Relaxed structures from a DFT study of the reaction B-O + NH3 → B-NH2 + H-O of one molecule with one B-O bond in borophosphosilicate glass with three B and two P to 14 Si (modelled as Si28B6P4O75)

They can include metastable forms, forms that only their symmetry keeps from distorting, and reference structures, such as a clean host or a free molecule. Many lattices were held, and may come from another functional. Learned potentials proposed many of the starting structures, and made any amorphous part.

A cell of the film after the reaction (6 B, 3 H, 1 N, 75 O, 4 P and 28 Si atoms), relaxed in r2SCAN+rVV10:
117
Lattice="11.6022 -0.2262 0.2442 -0.2275 11.764 -0.137 0.246 -0.1383 11.7051" pbc="T T T"
B 4.439 1.447 0.229
Si 5.753 8.566 0.151
O 1.247 8.923 0.153
O 10.662 0.485 0.314
O 8.286 1.577 0.29
O 4.736 9.809 0.305
O 9.604 3.713 0.726
O 5.166 7.121 0.659
O 3.416 2.576 0.764
O 8.231 10.843 0.767
Si 10.168 5.218 0.853
O 0.144 5.361 0.946
Si 9.213 0.497 1.037
O 7.09 8.796 1.028
O 4.797 0.66 1.375
O 2.536 10.649 1.425
Si 4.186 10.88 1.393
B 0.878 4.433 1.627
O 4.716 4.607 1.55
O 2.276 4.652 1.569
P 1.816 9.268 1.552
B 7.828 9.812 1.556
P 3.481 3.71 1.733
O 7.053 5.641 1.79
Si 5.482 6.048 1.833
O 9.395 6.047 2
O 2.673 8.206 2.107
N 0.35 3.355 2.337
B 8.106 6.305 2.364
O 0.538 9.548 2.406
H 10.97 2.89 2.542
O 9.423 0.919 2.612
O 4.851 10.424 2.792
H 0.897 2.695 2.871
O 8.186 9.786 2.868
H 1.489 7.101 3.026
O 3.452 3.2 3.192
O 5.012 6.53 3.285
O 7.842 7.224 3.325
O 0.608 7.095 3.459
Si 0.064 8.598 3.693
Si 8.514 8.59 3.905
O 10.082 8.356 4.003
O 7.473 0.831 4.118
P 9.038 0.779 4.126
Si 4.475 10.227 4.337
O 2.897 10.47 4.542
O 5.323 2.161 4.687
O 9.417 2.195 4.72
Si 3.852 2.79 4.736
O 9.431 11.444 4.716
Si 4.9 7.15 4.77
O 4.911 8.754 4.789
O 0.614 9.301 5.014
Si 6.274 0.966 5.228
O 0.251 1.929 5.243
O 5.28 11.325 5.215
O 2.82 1.695 5.282
O 7.812 8.774 5.346
O 3.483 6.654 5.373
O 1.299 5.032 5.455
O 3.756 4.108 5.649
O 6.166 6.69 5.691
Si 1.781 10.151 5.675
Si 10.5 2.469 5.924
O 10.657 4.077 5.956
B 11.595 5.054 6.008
Si 2.785 5.36 6.022
Si 1.48 1.372 6.133
Si 7.389 7.56 6.33
O 1.216 11.553 6.259
O 11.223 6.319 6.431
O 8.715 6.58 6.535
O 6.845 1.371 6.668
O 2.473 9.262 6.826
P 10.062 7.042 7.215
O 10.256 8.477 7.307
O 10.012 1.97 7.368
O 1.368 2.185 7.532
O 2.659 5.557 7.604
O 6.955 8.12 7.768
Si 6.78 1.274 8.28
Si 3.053 9.363 8.318
O 4.475 8.631 8.405
O 10.029 6.308 8.61
O 3.118 10.915 8.71
O 5.667 0.239 8.813
O 8.207 0.751 8.808
Si 9.685 1.384 8.833
O 3.547 1.773 8.822
O 6.464 2.749 8.87
Si 5.812 7.865 8.868
Si 2.033 2.307 9.01
O 5.559 6.27 9.028
Si 2.203 5.388 9.143
O 10.694 0.225 9.333
O 2.02 8.664 9.336
Si 4.176 0.395 9.421
O 0.795 6.091 9.411
O 2.014 3.83 9.485
B 4.71 5.566 9.831
O 9.755 2.591 9.935
Si 10.959 6.509 9.939
O 3.41 5.991 10.029
O 1.227 1.479 10.138
O 6.355 8.373 10.293
O 0.56 10.684 10.286
Si 6.206 3.235 10.405
O 5.105 4.41 10.41
O 11.162 8.047 10.377
Si 0.899 9.135 10.382
Si 11.692 0.131 10.608
O 3.998 0.447 11.011
O 7.631 3.752 10.992
O 10.181 5.773 11.126
O 5.747 2.031 11.336
Si 8.929 2.857 11.316

A cell of the film after the gas was taken out (6 B, 75 O, 4 P and 28 Si atoms), relaxed in r2SCAN+rVV10:
113
Lattice="11.6022 -0.2262 0.2442 -0.2275 11.764 -0.137 0.246 -0.1383 11.7051" pbc="T T T"
O 1.478 8.884 -0.004
Si 5.836 8.556 0.107
O 10.718 0.486 0.346
O 8.342 1.565 0.293
O 4.822 9.789 0.33
O 9.824 3.649 0.633
O 5.215 7.131 0.578
O 8.282 10.842 0.758
O 2.52 3.354 0.867
Si 10.224 5.175 0.958
O 7.192 8.763 0.96
Si 9.269 0.492 1.06
O 0.154 5.492 1.228
O 4.805 0.591 1.304
O 2.591 10.582 1.45
Si 4.233 10.795 1.436
P 1.919 9.161 1.453
B 7.903 9.782 1.521
O 4.383 4.857 1.681
O 6.904 5.572 1.862
Si 5.372 6.136 1.852
P 3.029 4.131 1.983
O 2.774 8.114 2.011
O 9.273 5.799 2.091
O 0.557 9.335 2.211
B 0.908 5.892 2.294
B 8.003 6.181 2.404
O 9.453 0.902 2.629
O 2.114 5.277 2.565
O 8.251 9.738 2.834
O 4.957 10.42 2.823
O 0.474 6.843 3.17
O 5.061 6.847 3.247
O 3.318 3.279 3.264
O 7.84 7.184 3.305
Si 0.102 8.379 3.491
O 10.136 8.293 3.927
Si 8.56 8.528 3.86
P 9.016 0.825 4.127
O 7.452 0.953 4.053
Si 4.547 10.287 4.375
O 2.948 10.462 4.434
O 9.438 2.228 4.718
O 5.282 2.275 4.658
Si 3.77 2.824 4.755
Si 4.936 7.246 4.789
O 0.83 8.943 4.79
O 9.321 11.475 4.762
O 4.971 8.853 4.958
Si 6.269 1.11 5.179
O 0.291 1.952 5.205
O 5.287 11.459 5.209
O 2.859 1.61 5.301
O 3.535 6.655 5.328
O 7.907 8.739 5.319
O 1.285 5.098 5.459
Si 1.796 10.015 5.478
O 6.202 6.704 5.671
O 3.66 4.083 5.765
Si 10.537 2.457 5.913
O 1.065 11.382 5.941
Si 1.47 1.221 6.035
O 10.674 4.068 6.005
Si 2.776 5.424 6.026
B 11.591 5.061 6.073
Si 7.418 7.571 6.325
O 11.215 6.311 6.524
O 6.911 1.556 6.588
O 8.721 6.588 6.633
O 2.511 9.233 6.688
P 10.07 7.054 7.306
O 10.084 1.912 7.351
O 10.292 8.489 7.36
O 1.393 1.827 7.53
O 2.618 5.775 7.585
O 6.925 8.178 7.723
Si 6.84 1.302 8.18
Si 3.03 9.396 8.188
O 4.468 8.728 8.404
O 5.682 0.229 8.509
O 3.063 10.979 8.512
O 8.235 0.707 8.718
O 10.035 6.343 8.716
Si 9.721 1.33 8.805
Si 5.793 7.921 8.833
O 3.597 1.817 8.898
Si 2.033 2.243 8.954
O 6.504 2.683 8.957
O 5.489 6.338 8.994
Si 2.181 5.394 9.093
Si 4.243 0.369 9.214
O 1.914 3.816 9.158
O 1.957 8.71 9.165
O 10.712 0.188 9.376
O 0.81 6.102 9.515
B 4.726 5.573 9.832
O 9.755 2.558 9.88
O 3.396 5.859 10.043
Si 10.98 6.534 10.04
O 1.261 1.496 10.157
O 6.39 8.419 10.239
Si 0.948 9.155 10.326
O 0.635 10.709 10.329
O 5.252 4.482 10.428
O 11.187 8.085 10.436
Si 6.264 3.253 10.46
Si 11.736 0.143 10.637
O 4.359 0.218 10.816
O 7.699 3.707 11.063
Si 9.03 2.829 11.309
O 10.246 5.833 11.275
O 5.652 2.133 11.447
B 5.009 0.987 11.747

A cell of the film after the reaction (6 B, 3 H, 1 N, 75 O, 4 P and 28 Si atoms), relaxed in r2SCAN+rVV10:
117
Lattice="11.586 -0.1033 0.2494 -0.1051 11.793 0.2544 0.2481 0.2535 11.7058" pbc="T T T"
Si 7.325 2.384 0.33
O 0.038 9.607 0.279
O 8.433 1.193 0.352
O 2.207 8.574 0.704
Si 1.843 6.962 0.759
O 5.94 1.789 0.945
O 1.87 11.032 0.907
O 0.264 6.789 0.965
O 9.57 8.036 1.085
Si 5.451 10.38 1.135
O 7.809 3.63 1.209
B 5.926 7.727 1.241
O 7.043 10.707 1.207
O 5.206 8.847 1.574
O 9.588 5.447 1.732
Si 10.367 6.827 1.821
O 11.524 0.64 1.903
O 2.72 6.234 1.903
Si 8.981 4.046 2.239
O 6.127 6.808 2.232
O 4.758 11.403 2.189
Si 1.234 11.796 2.213
O 2.415 1.123 2.295
Si 5.467 1.085 2.317
O 10.041 2.823 2.274
Si 10.41 1.357 2.832
O 9.161 0.31 2.922
O 4.401 2.005 3.103
B 3.068 1.786 3.269
O 6.68 0.997 3.364
O 10.568 7.295 3.391
O 1.016 10.717 3.39
Si 2.707 6.231 3.523
O 8.32 4.261 3.692
Si 5.715 7.056 3.791
O 1.359 7.119 3.865
Si 7.957 0.282 4.009
O 4.11 6.866 4.002
O 2.535 4.822 4.243
O 6.031 8.536 4.307
O 10.904 1.544 4.385
O 2.439 2.257 4.372
O 11.284 5.061 4.354
P 11.462 6.506 4.417
O 6.587 6.041 4.676
B 1.435 10.455 4.664
O 7.47 10.595 4.742
Si 7.595 4.825 5.004
O 2.643 10.924 5.09
Si 2.813 3.58 5.226
O 8.465 1.127 5.297
Si 6.37 9.634 5.422
O 0.604 9.73 5.46
O 6.733 3.635 5.648
Si 9.963 1.574 5.705
O 4.361 3.681 5.659
O 11.139 7.199 5.76
O 5.056 10.454 5.862
H 4.384 7.201 5.961
O 8.711 5.277 6.109
B 5.55 3.232 6.165
Si 0.48 8.385 6.331
Si 3.603 10.908 6.403
O 9.935 2.98 6.455
O 1.851 3.534 6.53
O 1.904 7.694 6.55
O 10.564 0.463 6.748
O 7.026 8.924 6.721
O 3.811 0.6 6.75
N 4.256 7.425 6.933
O 5.605 2.363 7.209
Si 9.392 4.291 7.21
B 2.981 7.761 7.425
H 5.09 7.427 7.497
O 2.977 9.953 7.546
O 0.96 1.281 7.749
Si 4.439 1.515 7.927
Si 1.732 2.72 7.921
O 11.187 8.571 7.883
O 10.711 4.924 7.956
P 11.079 0.651 8.221
O 8.272 3.981 8.316
Si 7.366 9.26 8.259
O 8.866 9.869 8.338
O 3.194 2.38 8.509
H 2.775 10.17 8.481
O 2.734 7.753 8.792
Si 10.372 9.558 8.83
O 6.218 10.254 8.821
O 0.811 3.576 8.937
O 5.733 4.476 8.934
O 11.196 10.968 8.933
O 5.134 0.71 9.124
O 10.241 1.456 9.097
O 3.464 5.206 9.079
O 0.883 5.993 9.06
O 7.327 7.913 9.137
P 11.443 4.712 9.337
B 4.801 5.398 9.31
Si 7.263 4.281 9.515
Si 2.402 6.372 9.516
O 5.194 6.562 9.947
Si 5.967 11.355 9.982
O 7.61 5.646 10.334
Si 6.727 6.995 10.314
O 10.342 8.846 10.278
O 2.176 10.258 10.3
O 7.452 11.81 10.449
O 7.235 3.048 10.528
O 10.574 4.649 10.499
O 2.489 6.511 11.101
O 5.204 10.798 11.305
O 6.696 7.815 11.697
P 1.799 10.071 11.695
Si 10.353 9.428 11.775
O 9.588 10.83 11.791
Si 8.264 11.728 11.853

A cell of the film with the gas or its products, at a minimum along the reaction's path (6 B, 3 H, 1 N, 75 O, 4 P and 28 Si atoms), relaxed in r2SCAN+rVV10:
117
Lattice="11.586 -0.1033 0.2494 -0.1051 11.793 0.2544 0.2481 0.2535 11.7058" pbc="T T T"
O 8.349 1.242 0.418
Si 7.24 2.43 0.406
O -0.044 9.68 0.543
Si 1.763 6.978 0.74
O 2.127 8.585 0.811
O 0.184 6.784 0.948
O 5.848 1.842 1.013
O 9.491 8.072 1.117
Si 5.418 10.385 1.123
O 1.889 11.044 1.05
O 7.009 10.712 1.212
O 7.735 3.671 1.291
B 5.947 7.749 1.25
O 5.185 8.846 1.558
O 0.062 0.939 1.675
O 9.495 5.504 1.817
Si 10.306 6.869 1.842
O 2.64 6.205 1.865
Si 1.387 0.1 2.054
O 4.727 11.389 2.194
O 10.001 2.892 2.314
Si 8.915 4.09 2.311
O 6.15 6.838 2.25
Si 5.484 1.033 2.366
O 2.522 1.163 2.413
Si 10.476 1.448 2.85
O 9.314 0.303 2.892
O 6.8 0.866 3.254
O 4.519 1.898 3.337
B 3.17 1.756 3.435
O 10.561 7.369 3.395
Si 2.656 6.241 3.479
O 0.943 10.885 3.522
O 8.261 4.268 3.776
Si 5.692 7.081 3.793
Si 8.083 0.219 3.938
O 1.351 7.166 3.87
O 4.074 6.873 3.955
O 2.478 4.831 4.204
O 5.974 8.559 4.341
O 10.931 1.64 4.415
O 11.234 5.159 4.444
P 11.44 6.603 4.447
O 2.527 2.256 4.523
O 6.523 6.063 4.715
O 7.696 10.494 4.654
B 1.467 10.552 4.739
O 2.744 10.922 5.048
Si 7.526 4.844 5.077
O 8.477 1.125 5.225
Si 2.768 3.665 5.275
Si 6.471 9.709 5.351
O 0.668 9.869 5.603
O 5.273 10.754 5.642
Si 9.939 1.62 5.698
O 6.655 3.663 5.738
O 4.295 3.922 5.765
H 4.192 7.072 5.806
O 11.131 7.355 5.759
B 5.436 3.249 6.156
O 8.626 5.314 6.189
Si 3.78 10.734 6.301
O 9.874 3.026 6.444
Si 0.491 8.475 6.393
O 1.771 3.64 6.549
O 1.886 7.738 6.62
O 6.959 8.991 6.723
O 10.478 0.506 6.766
N 4.219 7.058 6.83
O 3.701 0.204 7.025
O 5.387 2.174 6.975
H 4.063 6.084 7.106
H 5.154 7.343 7.132
O 3.576 9.389 7.102
Si 9.363 4.316 7.248
B 3.062 8.101 7.383
O 0.857 1.369 7.739
Si 4.336 1.384 7.913
Si 1.667 2.777 7.919
O 11.176 8.638 7.939
O 10.691 4.963 7.961
P 10.989 0.724 8.236
Si 7.294 9.299 8.275
O 3.136 2.354 8.422
O 8.276 3.948 8.372
O 8.821 9.809 8.428
O 2.9 7.859 8.778
O 6.2 10.364 8.804
O 5.734 4.508 8.922
O 0.941 6.098 8.911
Si 10.355 9.603 8.903
O 0.814 3.664 8.972
O 3.474 5.28 9.047
O 11.1 11.055 8.972
O 10.157 1.552 9.098
O 7.109 7.93 9.103
O 5.162 0.848 9.182
P 11.483 4.839 9.321
B 4.796 5.384 9.399
Si 7.259 4.308 9.545
Si 2.43 6.503 9.453
Si 5.948 11.432 9.994
O 5.171 6.466 10.166
O 7.647 5.699 10.299
Si 6.702 7.005 10.355
O 10.404 8.93 10.368
O 1.974 10.279 10.429
O 10.667 4.872 10.521
O 7.434 11.867 10.476
O 7.166 3.122 10.607
O 2.413 6.601 11.047
O 5.182 10.825 11.296
O 6.756 7.845 11.723
P 1.708 10.106 11.843
O 9.563 10.902 11.831
Si 10.329 9.498 11.871
Si 8.226 11.777 11.886

A cell of the film with the gas or its products, at a minimum along the reaction's path (6 B, 3 H, 1 N, 75 O, 4 P and 28 Si atoms), relaxed in r2SCAN+rVV10:
117
Lattice="11.586 -0.1033 0.2494 -0.1051 11.793 0.2544 0.2481 0.2535 11.7058" pbc="T T T"
O 8.389 1.202 0.361
Si 7.262 2.376 0.355
O -0.065 9.62 0.57
O 0.175 6.666 0.73
Si 1.77 6.871 0.709
O 2.098 8.481 0.836
O 9.466 7.972 0.914
O 5.88 1.762 0.96
Si 5.447 10.367 1.169
O 7.04 10.7 1.214
O 1.883 10.917 1.181
O 7.719 3.6 1.278
B 5.964 7.737 1.306
Si 10.303 6.785 1.635
O 5.218 8.839 1.638
O 0.048 0.842 1.725
O 9.476 5.438 1.697
O 2.565 6.094 1.886
O 4.763 11.376 2.24
O 10.014 2.863 2.263
Si 8.913 4.049 2.265
O 6.184 6.831 2.304
Si 5.491 1.048 2.356
Si 1.262 11.807 2.4
O 2.506 1.08 2.455
Si 10.464 1.431 2.847
O 9.273 0.32 2.903
O 10.594 7.367 3.144
O 4.495 1.965 3.242
O 6.771 0.929 3.313
B 3.157 1.774 3.406
Si 2.634 6.241 3.495
O 0.929 10.828 3.647
O 8.281 4.275 3.734
Si 5.668 7.05 3.838
O 1.315 7.187 3.829
O 4.047 6.905 3.912
Si 8.057 0.248 3.964
O 2.489 4.876 4.301
O 11.197 5.173 4.276
P 11.378 6.62 4.27
O 10.916 1.674 4.401
O 2.521 2.295 4.483
O 5.992 8.503 4.452
O 7.649 10.515 4.638
O 6.481 5.995 4.737
B 1.533 10.452 4.812
Si 7.548 4.82 5.052
O 2.796 10.887 5.101
O 8.495 1.11 5.269
Si 2.818 3.66 5.296
Si 6.522 9.675 5.419
O 10.9 7.42 5.508
Si 9.962 1.63 5.708
O 6.727 3.61 5.723
O 0.863 9.656 5.682
O 4.36 3.825 5.755
O 5.286 10.643 5.804
O 8.663 5.305 6.147
B 5.519 3.251 6.222
H 4.777 7.87 6.186
Si 0.334 8.275 6.3
H 2.431 7.321 6.384
Si 3.79 10.857 6.388
O 9.906 3.019 6.49
O 1.835 3.62 6.578
O 1.48 7.188 6.575
O 10.58 0.507 6.72
O 7.13 9.013 6.764
O 3.763 0.476 6.876
N 4.204 7.526 6.94
H 4.347 6.542 7.125
O 5.521 2.317 7.206
Si 9.4 4.348 7.239
O 3.392 9.732 7.463
O 0.933 1.369 7.752
B 3.506 8.421 7.809
O 10.999 8.498 7.811
O 10.74 5.014 7.932
Si 4.379 1.482 7.979
Si 1.706 2.791 7.956
P 11.096 0.64 8.197
Si 7.394 9.315 8.328
O 8.331 4.018 8.39
O 3.164 2.41 8.528
O 8.873 9.957 8.496
Si 10.412 9.579 8.828
O 11.305 10.944 8.788
O 5.783 4.563 8.907
O 3.541 5.39 8.915
O 2.824 7.966 8.895
O 6.187 10.265 8.853
O 0.809 3.68 8.971
O 0.945 6.115 9.03
O 10.222 1.34 9.126
O 5.089 0.736 9.204
O 7.372 7.961 9.199
P 11.48 4.855 9.323
B 4.863 5.495 9.289
Si 2.465 6.508 9.456
Si 7.288 4.327 9.555
O 5.237 6.609 10.006
Si 5.915 11.358 10.023
O 10.563 8.919 10.285
O 7.641 5.679 10.389
Si 6.773 7.037 10.371
O 10.603 4.848 10.481
O 2.002 10.273 10.514
O 7.394 11.843 10.469
O 7.183 3.091 10.562
O 2.571 6.515 11.054
O 5.178 10.767 11.346
O 9.554 10.834 11.736
O 6.732 7.836 11.763
Si 10.356 9.453 11.783
Si 8.237 11.736 11.847
P 1.702 10.035 11.912

A cell of the film after the reaction (6 B, 3 H, 1 N, 75 O, 4 P and 28 Si atoms), relaxed in r2SCAN+rVV10:
117
Lattice="11.586 -0.1033 0.2494 -0.1051 11.793 0.2544 0.2481 0.2535 11.7058" pbc="T T T"
O 8.361 1.196 0.404
Si 7.243 2.378 0.393
O -0.068 9.652 0.569
Si 1.755 6.925 0.724
O 0.165 6.704 0.776
O 2.094 8.533 0.845
O 9.456 7.987 0.918
O 5.843 1.773 0.966
Si 5.424 10.355 1.143
O 1.885 10.986 1.111
O 7.02 10.673 1.205
O 7.697 3.593 1.33
B 5.955 7.724 1.304
Si 10.278 6.796 1.646
O 5.183 8.823 1.589
O 0.086 0.91 1.703
O 9.47 5.435 1.696
O 2.569 6.16 1.893
Si 1.406 0.074 2.103
O 4.74 11.36 2.219
O 10.003 2.883 2.315
Si 8.895 4.063 2.301
O 6.153 6.835 2.32
Si 5.49 1.015 2.354
O 2.54 1.144 2.434
O 9.332 0.302 2.884
Si 10.493 1.444 2.851
O 6.813 0.864 3.236
O 10.527 7.374 3.16
O 4.54 1.913 3.312
B 3.19 1.789 3.425
Si 2.61 6.313 3.51
O 0.986 10.877 3.599
O 8.272 4.324 3.766
O 1.274 7.25 3.804
Si 8.099 0.228 3.925
O 4.024 6.96 3.937
Si 5.643 7.087 3.853
O 2.441 4.928 4.283
P 11.342 6.703 4.305
O 10.948 1.652 4.412
O 11.161 5.261 4.428
O 6.014 8.547 4.42
O 2.545 2.338 4.486
O 7.743 10.497 4.636
O 6.462 6.034 4.759
B 1.592 10.521 4.77
O 2.871 10.913 5.036
Si 7.522 4.855 5.082
O 8.485 1.154 5.203
Si 2.805 3.725 5.277
Si 6.562 9.704 5.391
O 10.881 7.594 5.488
Si 9.947 1.639 5.686
O 6.704 3.635 5.746
O 4.346 3.926 5.733
O 0.889 9.793 5.678
O 5.376 10.756 5.723
B 5.47 3.252 6.159
O 8.634 5.327 6.19
Si 0.324 8.431 6.282
Si 3.867 10.741 6.32
O 9.911 3.044 6.441
H 5.258 7.467 6.384
O 1.512 7.365 6.527
O 1.829 3.678 6.57
O 10.472 0.511 6.745
O 7.111 9.031 6.757
O 3.731 0.213 7.025
O 5.4 2.198 7.006
H 4.46 6.202 7.125
N 4.614 7.201 7.109
O 3.591 9.402 7.131
Si 9.408 4.346 7.231
H 1.281 6.678 7.176
B 3.69 8.139 7.636
O 0.878 1.395 7.66
O 10.999 8.621 7.805
Si 4.354 1.391 7.929
Si 1.697 2.781 7.909
O 10.765 5.003 7.916
P 11.036 0.708 8.197
Si 7.342 9.322 8.329
O 3.144 2.342 8.448
O 8.389 3.973 8.411
O 8.82 9.961 8.527
O 2.936 7.846 8.754
O 6.156 10.309 8.831
O 5.838 4.525 8.9
O 1.061 6.074 8.853
Si 10.367 9.639 8.857
O 11.218 11.031 8.869
O 0.82 3.65 8.967
O 3.574 5.263 9.039
O 10.215 1.484 9.114
O 5.155 0.826 9.198
O 7.285 7.973 9.201
P 11.538 4.854 9.287
B 4.904 5.413 9.352
Si 2.548 6.47 9.455
Si 7.338 4.318 9.561
Si 5.923 11.399 10.011
O 5.253 6.492 10.133
O 10.544 8.94 10.292
O 7.709 5.692 10.35
Si 6.78 7.014 10.389
O 10.732 4.963 10.487
O 1.98 10.251 10.478
O 7.409 11.845 10.472
O 7.218 3.109 10.597
O 2.5 6.581 11.04
O 5.166 10.8 11.321
O 6.772 7.81 11.784
Si 10.35 9.47 11.794
O 9.554 10.854 11.755
P 1.694 10.067 11.888
Si 8.224 11.735 11.865

A cell of the film with the gas or its products, at a minimum along the reaction's path (6 B, 3 H, 1 N, 75 O, 4 P and 28 Si atoms), relaxed in r2SCAN+rVV10:
117
Lattice="11.586 -0.1033 0.2494 -0.1051 11.793 0.2544 0.2481 0.2535 11.7058" pbc="T T T"
O 8.588 1.21 0.306
Si 7.469 2.386 0.36
O 0.035 9.596 0.462
Si 1.895 6.949 0.807
O 2.23 8.553 0.768
O 6.102 1.735 0.92
O 0.313 6.736 0.998
O 9.6 8.013 1.141
O 1.891 11 1.059
Si 5.495 10.463 1.226
O 7.94 3.593 1.304
B 6.002 7.793 1.294
O 7.09 10.786 1.268
H 1.569 2.822 1.411
O 5.3 8.914 1.659
H 2.585 4.019 1.909
O 9.605 5.49 1.897
Si 10.432 6.843 1.891
O 11.563 0.608 2.043
O 2.765 6.265 2.001
N 1.998 3.248 2.235
Si 5.401 1.23 2.291
O 10.248 2.91 2.337
Si 9.077 4.042 2.349
O 6.198 6.844 2.259
O 4.79 11.486 2.261
Si 1.236 11.68 2.411
O 4.266 2.293 2.642
O 2.415 0.857 2.739
H 1.239 3.669 2.791
O 9.042 0.57 2.913
Si 10.438 1.399 2.897
B 2.914 2.122 3.09
O 10.717 7.359 3.443
O 6.509 1.197 3.486
O 0.889 10.508 3.468
Si 2.855 6.386 3.625
O 8.398 4.137 3.813
Si 5.856 7.089 3.841
Si 7.856 0.508 4.026
O 1.506 7.266 4.011
O 4.238 7.067 4.066
O 11.566 5.09 4.155
P 0.046 6.633 4.161
O 6.38 8.511 4.339
O 2.704 4.984 4.358
O 10.904 1.529 4.464
O 2.746 2.383 4.483
O 6.636 5.954 4.664
O 7.522 10.772 4.711
B 1.253 10.286 4.764
Si 7.642 4.772 5.089
O 8.411 1.324 5.315
Si 2.954 3.713 5.328
O 2.469 10.649 5.251
Si 6.483 9.737 5.365
O 0.311 9.673 5.546
O 5.065 10.481 5.55
Si 9.93 1.62 5.76
O 11.22 6.996 5.822
O 6.803 3.631 5.85
O 4.453 3.934 5.896
O 8.793 5.286 6.139
B 5.568 3.225 6.252
Si 3.664 10.616 6.335
O 10.07 3.02 6.523
O 1.869 3.639 6.543
Si 0.216 8.355 6.452
O 10.379 0.448 6.804
O 7.039 9.165 6.771
O 3.753 0.144 6.99
O 5.479 2.096 7.004
O 1.653 7.941 7.014
Si 9.508 4.34 7.253
O 3.551 9.342 7.322
O 0.867 1.307 7.608
Si 1.7 2.704 7.848
B 2.725 8.373 7.756
O 10.705 8.457 7.839
Si 4.378 1.322 7.899
O 10.819 5.004 7.989
P 11.05 0.588 8.216
O 3.15 2.267 8.38
O 8.429 4.008 8.383
Si 7.256 9.368 8.35
O 8.727 9.999 8.628
O 11.233 10.873 8.803
O 0.845 3.556 8.938
O 5.889 4.492 8.922
O 3.018 7.737 8.918
Si 10.248 9.561 8.906
O 6.09 10.326 8.912
O 1.064 5.993 9.047
O 3.598 5.169 9.101
O 7.191 7.957 9.122
O 5.135 0.827 9.226
O 10.293 1.309 9.227
P 11.569 4.757 9.354
B 4.931 5.348 9.379
Si 7.41 4.352 9.559
Si 2.564 6.343 9.568
O 5.26 6.447 10.143
Si 5.922 11.433 10.08
O 7.745 5.747 10.332
O 10.444 8.853 10.344
Si 6.766 7.035 10.37
O 2.095 10.269 10.407
O 10.736 4.749 10.545
O 7.43 11.856 10.504
O 7.375 3.147 10.592
O 2.57 6.45 11.171
O 5.192 10.874 11.415
O 6.755 7.891 11.735
Si 10.387 9.423 11.847
P 1.789 10.075 11.813
O 9.588 10.8 11.798
Si 8.301 11.754 11.868

A cell of the film with the gas or its products, at a minimum along the reaction's path (6 B, 3 H, 1 N, 75 O, 4 P and 28 Si atoms), relaxed in r2SCAN+rVV10:
117
Lattice="11.586 -0.1033 0.2494 -0.1051 11.793 0.2544 0.2481 0.2535 11.7058" pbc="T T T"
O 8.557 1.096 0.38
Si 7.436 2.278 0.428
H 2.725 3.889 0.412
O -0.032 9.564 0.436
Si 1.868 6.977 0.801
O 2.17 8.598 0.801
O 1.808 11.077 0.787
O 6.105 1.572 1.021
O 0.303 6.688 1.011
O 9.581 7.875 1.031
N 3.431 3.585 1.066
H 4.166 4.256 1.229
Si 5.419 10.313 1.253
O 7.011 10.666 1.338
O 7.876 3.501 1.366
B 5.913 7.653 1.434
O 2.239 1.582 1.583
O 5.195 8.786 1.718
Si 1.435 0.229 1.792
B 3.296 2.413 1.816
O 9.602 5.39 1.892
Si 10.408 6.755 1.865
O 11.457 0.562 2.027
O 2.755 6.308 1.977
O 4.689 11.337 2.276
Si 5.418 1.017 2.379
Si 8.993 4.002 2.415
O 10.128 2.847 2.486
O 6.079 6.764 2.457
O 4.257 2.054 2.756
Si 10.384 1.325 2.945
O 9.025 0.438 2.97
O 10.644 7.305 3.409
O 1.543 11.135 3.354
O 6.483 0.917 3.588
Si 2.706 6.157 3.597
O 8.262 4.218 3.835
Si 5.652 7.019 4.018
O 1.391 7.052 4.033
Si 7.871 0.273 4.092
O 2.514 4.673 4.159
O 4.056 6.786 4.206
O 10.87 1.417 4.531
H 1.133 1.984 4.542
O 2.103 2.077 4.534
P 11.456 6.573 4.544
O 5.974 8.505 4.53
O 11.191 5.143 4.636
B 1.647 10.623 4.599
O 7.635 10.503 4.726
O 6.53 5.994 4.876
O 0.586 9.926 5.132
Si 2.71 3.428 5.182
Si 7.522 4.76 5.156
O 2.804 10.785 5.273
O 8.382 1.106 5.392
O 4.294 3.332 5.47
Si 6.502 9.657 5.511
Si 9.871 1.54 5.823
O 6.645 3.56 5.765
O 11.133 7.425 5.799
O 5.341 10.728 5.854
B 5.45 3.03 6.137
O 8.639 5.241 6.245
Si 0.34 8.781 6.246
O 9.917 2.991 6.48
Si 3.855 10.749 6.475
O 1.908 3.652 6.597
O 10.41 0.486 6.948
O 1.701 8.24 6.889
O 7.07 8.995 6.875
O 3.725 0.235 7.155
O 5.466 2.177 7.197
Si 9.409 4.28 7.304
O 3.716 9.409 7.357
O 10.927 9.16 7.635
B 2.788 8.487 7.685
O 0.853 1.427 7.768
Si 1.726 2.81 7.965
O 10.746 4.95 7.989
Si 4.363 1.396 8.077
P 10.982 0.851 8.373
O 8.339 3.94 8.446
Si 7.265 9.339 8.44
O 3.146 2.35 8.555
O 8.705 10.049 8.653
O 3.03 7.738 8.781
O 1 6.119 8.949
Si 10.268 9.804 8.93
O 6.075 10.329 8.911
O 0.881 3.701 9.023
O 5.792 4.419 9.046
O 3.531 5.198 9.122
O 10.203 1.79 9.165
O 7.237 8.005 9.341
O 11.033 11.223 9.251
O 5.104 0.819 9.379
P 11.53 4.857 9.354
B 4.862 5.337 9.435
Si 2.508 6.417 9.503
Si 7.327 4.265 9.634
Si 5.882 11.373 10.132
O 5.223 6.459 10.151
O 10.474 8.861 10.234
O 1.976 10.056 10.293
O 7.679 5.665 10.393
Si 6.738 6.976 10.471
O 10.72 4.916 10.557
O 7.379 11.79 10.586
O 7.316 3.054 10.671
O 2.515 6.572 11.104
O 5.155 10.719 11.429
P 1.707 10.031 11.722
Si 10.352 9.323 11.781
O 9.486 10.661 11.814
O 6.71 7.696 11.91
Si 8.234 11.643 11.953
